Relaxed structures from a DFT study of the bcc V(110) / bcc Mo(110) junction

They can include metastable forms and reference structures, such as a clean host or a free molecule. Learned potentials proposed many of the starting structures, and made any amorphous part.

The stack (Mo20V20), relaxed in r2SCAN under constraints:
40
Lattice="5.3115 0 0 -1.7705 5.0077 0 0 0 33" pbc="T T F"
V 0.885 1.252 6.5
V 3.541 1.252 6.5
V 0 3.756 6.5
V 2.656 3.756 6.5
V 0 0 8.51
V 2.656 0 8.51
V -0.885 2.504 8.51
V 1.77 2.504 8.51
V 0.885 1.252 10.559
V 3.541 1.252 10.559
V 0 3.756 10.559
V 2.655 3.756 10.559
V 1.77 2.503 12.584
V 4.426 2.503 12.584
V 0.885 5.007 12.584
V 3.541 5.007 12.584
V 0.885 1.251 14.602
V 3.541 1.251 14.602
V 0 3.755 14.602
V 2.655 3.755 14.602
Mo -0.885 2.503 16.755
Mo 1.77 2.503 16.755
Mo 0.885 5.007 16.755
Mo 3.541 5.007 16.755
Mo 0.885 1.251 19.03
Mo 3.54 1.251 19.03
Mo -0.001 3.755 19.03
Mo 2.655 3.755 19.03
Mo 1.77 2.503 21.304
Mo 4.425 2.503 21.304
Mo 0.884 5.007 21.304
Mo 3.54 5.007 21.304
Mo 0.884 1.251 23.587
Mo 3.54 1.251 23.587
Mo -0.001 3.755 23.587
Mo 2.655 3.755 23.587
Mo 1.769 2.503 25.869
Mo 4.425 2.503 25.869
Mo 0.884 5.007 25.869
Mo 3.54 5.007 25.869

One of the parted halves (V20), relaxed in r2SCAN with the first 8 atoms held:
20
Lattice="5.3115 0 0 -1.7705 5.0077 0 0 0 33" pbc="T T F"
V 0.885 1.252 6.5
V 3.541 1.252 6.5
V 0 3.756 6.5
V 2.656 3.756 6.5
V 0 0 8.51
V 2.656 0 8.51
V -0.885 2.504 8.51
V 1.77 2.504 8.51
V 0.885 1.251 10.513
V 3.541 1.251 10.513
V -0.001 3.755 10.513
V 2.655 3.755 10.513
V 1.768 2.503 12.547
V 4.425 2.502 12.547
V 0.884 5.006 12.547
V 3.539 5.006 12.547
V 3.542 1.249 14.43
V 0.88 1.253 14.431
V 0 3.751 14.431
V 2.65 3.756 14.43

One of the parted halves (V20), relaxed in r2SCAN with the first 8 atoms held:
20
Lattice="5.3115 0 0 -1.7705 5.0077 0 0 0 33" pbc="T T F"
V 0.885 1.252 6.5
V 3.541 1.252 6.5
V 0 3.756 6.5
V 2.656 3.756 6.5
V 0 0 8.51
V 2.656 0 8.51
V -0.885 2.504 8.51
V 1.77 2.504 8.51
V 0.885 1.252 10.566
V 3.541 1.252 10.566
V 0 3.756 10.566
V 2.656 3.756 10.566
V -0.885 2.504 12.629
V 1.77 2.504 12.629
V 0.884 5.007 12.63
V 3.54 5.007 12.63
V 0.884 1.251 14.606
V 3.54 1.251 14.605
V 0 3.755 14.605
V 2.656 3.756 14.606

One of the parted halves (Mo20), relaxed in r2SCAN with the first 8 atoms held:
20
Lattice="5.3115 0 0 -1.7705 5.0077 0 0 0 33" pbc="T T F"
Mo 0.884 1.251 23.587
Mo 3.54 1.251 23.587
Mo -0.001 3.755 23.587
Mo 2.655 3.755 23.587
Mo 1.769 2.503 25.869
Mo 4.425 2.503 25.869
Mo 0.884 5.007 25.869
Mo 3.54 5.007 25.869
Mo -0.885 2.503 16.822
Mo 1.769 2.503 16.822
Mo 0.885 5.007 16.822
Mo 3.54 5.007 16.822
Mo 0.884 1.251 19.029
Mo 3.54 1.251 19.028
Mo -0.001 3.755 19.028
Mo 2.655 3.755 19.028
Mo 1.77 2.503 21.309
Mo 4.425 2.503 21.309
Mo 0.884 5.007 21.309
Mo 3.54 5.007 21.309
